Relaxed structures from a DFT study of Al at the Σ3 (111)[1-10] symmetric tilt grain boundary in fcc Rh

They can include metastable forms and reference structures, such as a clean host or a free molecule. Learned potentials proposed many of the starting structures, and made any amorphous part.

A slab (Rh144, net moment 6 μB), relaxed in r2SCAN with the first 12 atoms held:
144
Lattice="8.0623 4.6548 0 -8.0623 4.6548 0 0 0 37.06" pbc="T T F"
Rh -0.671 1.163 19.633
Rh -4.702 3.491 19.633
Rh -2.015 3.491 19.633
Rh 0.672 3.491 19.633
Rh 3.36 3.491 19.633
Rh 6.047 3.491 19.633
Rh -6.046 5.818 19.633
Rh -3.359 5.818 19.633
Rh -0.671 5.818 19.633
Rh 2.016 5.818 19.633
Rh 4.704 5.818 19.633
Rh 0.672 8.146 19.633
Rh -0.678 1.159 6.509
Rh 2.01 1.16 6.509
Rh -4.709 3.486 6.509
Rh -2.021 3.487 6.508
Rh 0.666 3.487 6.508
Rh 3.354 3.486 6.509
Rh 6.041 3.488 6.509
Rh -3.366 5.815 6.509
Rh -0.678 5.814 6.508
Rh 2.01 5.815 6.509
Rh 4.696 5.815 6.509
Rh 0.665 8.143 6.509
Rh -2.019 1.937 8.662
Rh 0.669 1.937 8.662
Rh 3.356 1.937 8.662
Rh -6.05 4.265 8.662
Rh -3.362 4.264 8.662
Rh -0.675 4.264 8.661
Rh 2.012 4.264 8.662
Rh 4.7 4.264 8.662
Rh 7.387 4.265 8.662
Rh -2.019 6.592 8.662
Rh 0.669 6.592 8.662
Rh 3.356 6.592 8.662
Rh 0.668 0.385 10.84
Rh -3.363 2.713 10.84
Rh -0.675 2.713 10.84
Rh 2.012 2.713 10.84
Rh 4.699 2.713 10.84
Rh -4.707 5.04 10.84
Rh -2.019 5.04 10.84
Rh 0.668 5.04 10.84
Rh 3.356 5.04 10.84
Rh 6.043 5.04 10.84
Rh -0.675 7.368 10.84
Rh 2.012 7.367 10.84
Rh -0.675 1.161 13.046
Rh 2.012 1.161 13.046
Rh -4.706 3.489 13.046
Rh -2.019 3.489 13.046
Rh 0.668 3.489 13.046
Rh 3.356 3.489 13.046
Rh 6.043 3.488 13.046
Rh -3.363 5.816 13.046
Rh -0.675 5.816 13.046
Rh 2.012 5.816 13.046
Rh 4.7 5.816 13.046
Rh 0.668 8.143 13.046
Rh -2.018 1.938 15.243
Rh 0.67 1.938 15.243
Rh 3.357 1.938 15.242
Rh -6.049 4.265 15.243
Rh -3.361 4.265 15.243
Rh -0.674 4.265 15.243
Rh 2.014 4.265 15.243
Rh 4.701 4.265 15.243
Rh 7.388 4.265 15.242
Rh -2.018 6.593 15.243
Rh 0.67 6.593 15.243
Rh 3.357 6.593 15.242
Rh 0.671 0.387 17.431
Rh -3.36 2.714 17.432
Rh -0.673 2.714 17.431
Rh 2.015 2.714 17.432
Rh 4.702 2.714 17.432
Rh -4.704 5.042 17.431
Rh -2.016 5.042 17.432
Rh 0.671 5.042 17.431
Rh 3.359 5.042 17.432
Rh 6.046 5.042 17.431
Rh -0.673 7.369 17.432
Rh 2.015 7.369 17.432
Rh 0.672 0.387 21.835
Rh -3.359 2.715 21.835
Rh -0.672 2.715 21.835
Rh 2.016 2.715 21.835
Rh 4.703 2.715 21.835
Rh -4.703 5.042 21.835
Rh -2.015 5.042 21.835
Rh 0.672 5.042 21.835
Rh 3.36 5.042 21.835
Rh 6.047 5.042 21.835
Rh -0.672 7.37 21.835
Rh 2.016 7.37 21.835
Rh -2.016 1.939 24.023
Rh 0.671 1.939 24.023
Rh 3.359 1.939 24.023
Rh -6.047 4.266 24.023
Rh -3.36 4.266 24.023
Rh -0.672 4.266 24.023
Rh 2.015 4.266 24.023
Rh 4.702 4.266 24.023
Rh 7.39 4.266 24.023
Rh -2.016 6.593 24.023
Rh 0.671 6.593 24.023
Rh 3.359 6.593 24.023
Rh -0.674 1.162 26.23
Rh 2.014 1.162 26.23
Rh -4.705 3.49 26.23
Rh -2.017 3.49 26.23
Rh 0.67 3.49 26.23
Rh 3.357 3.489 26.23
Rh 6.045 3.49 26.23
Rh -3.361 5.817 26.23
Rh -0.674 5.817 26.23
Rh 2.014 5.817 26.23
Rh 4.701 5.817 26.23
Rh 0.67 8.144 26.23
Rh 0.671 0.387 28.408
Rh -3.36 2.714 28.408
Rh -0.673 2.714 28.408
Rh 2.015 2.714 28.408
Rh 4.702 2.714 28.408
Rh -4.704 5.042 28.408
Rh -2.016 5.042 28.408
Rh 0.671 5.042 28.408
Rh 3.358 5.042 28.408
Rh 6.046 5.042 28.408
Rh -0.673 7.369 28.408
Rh 2.015 7.369 28.408
Rh -2.019 1.937 30.561
Rh 0.669 1.937 30.561
Rh 3.356 1.937 30.561
Rh -6.05 4.264 30.561
Rh -3.363 4.264 30.561
Rh -0.675 4.264 30.561
Rh 2.012 4.264 30.561
Rh 4.7 4.264 30.561
Rh 7.387 4.264 30.561
Rh -2.019 6.592 30.561
Rh 0.669 6.592 30.561
Rh 3.356 6.592 30.561
